Relaxed point defects in W3O8 (Cmmm)

Each is one defect in a periodic cell, named by the atoms that it adds and removes. Nearby atoms may have rearranged, and its site needn't be the most stable one. Unless it was free, the lattice is the bulk crystal's, which may come from another functional.

One O vacancy (O47W18, net moment 6.8 μB), relaxed in r2SCAN:
65
Lattice="3.1791 5.2302 -7.5609 -6.3582 0 15.1218 6.3582 0 7.5609" pbc="T T T"
O 2.004 3.672 -3.823
O 3.115 5.189 -1.919
W 3.143 5.186 -0.094
W 3.198 1.913 0.022
O 1.962 3.484 0.002
O 4.368 3.658 0.009
O 3.129 5.2 1.849
O 0.179 0.092 1.852
O 3.145 1.955 1.901
O 0.008 3.208 1.896
O 6.342 3.269 1.908
W 0.018 0.011 3.68
O 3.17 0.004 3.804
O -1.179 1.575 3.777
O 5.18 1.569 3.799
W 3.182 1.928 3.812
W 0.008 3.308 3.811
W 6.36 3.314 3.79
O 4.364 3.648 3.78
O 2 3.656 3.796
O 1.185 1.592 3.862
O 3.189 1.977 5.691
O 6.358 3.219 5.692
O -0.022 3.262 5.681
W 3.176 5.221 7.457
O -3.154 0.023 7.578
O 3.161 0.013 7.581
O 1.15 1.548 7.556
O 5.187 1.54 7.581
O -1.182 1.572 7.567
W -3.18 1.9 7.58
W 3.137 1.91 7.583
W 6.306 3.238 7.582
W -0.033 3.289 7.589
O -2.003 3.626 7.574
O 4.332 3.617 7.573
O 1.962 3.663 7.559
O -0.117 5.229 7.572
O 3.184 5.225 9.42
O -3.167 1.992 9.464
O 3.158 1.981 9.47
O 0.005 3.259 9.469
W 0.004 0.006 11.242
O -3.181 0.003 11.335
O 1.184 1.595 11.328
O 4.369 3.648 11.335
O 3.176 0.006 11.374
O -1.182 1.58 11.361
W -3.176 1.935 11.353
W 3.184 1.937 11.363
W 0.002 3.311 11.369
O -1.995 3.648 11.367
O 2.01 3.682 11.408
O 0.028 0.004 13.198
O -3.216 1.96 13.246
O 3.174 1.992 13.249
O 0.001 3.262 13.252
W -6.279 0.056 15.025
O -1.202 1.559 15.132
O 1.17 1.619 15.133
W 0.005 3.323 15.14
O 2.014 3.75 15.151
W 0.021 0.011 18.794
O 1.187 1.604 18.867
O 0.207 0.098 20.785
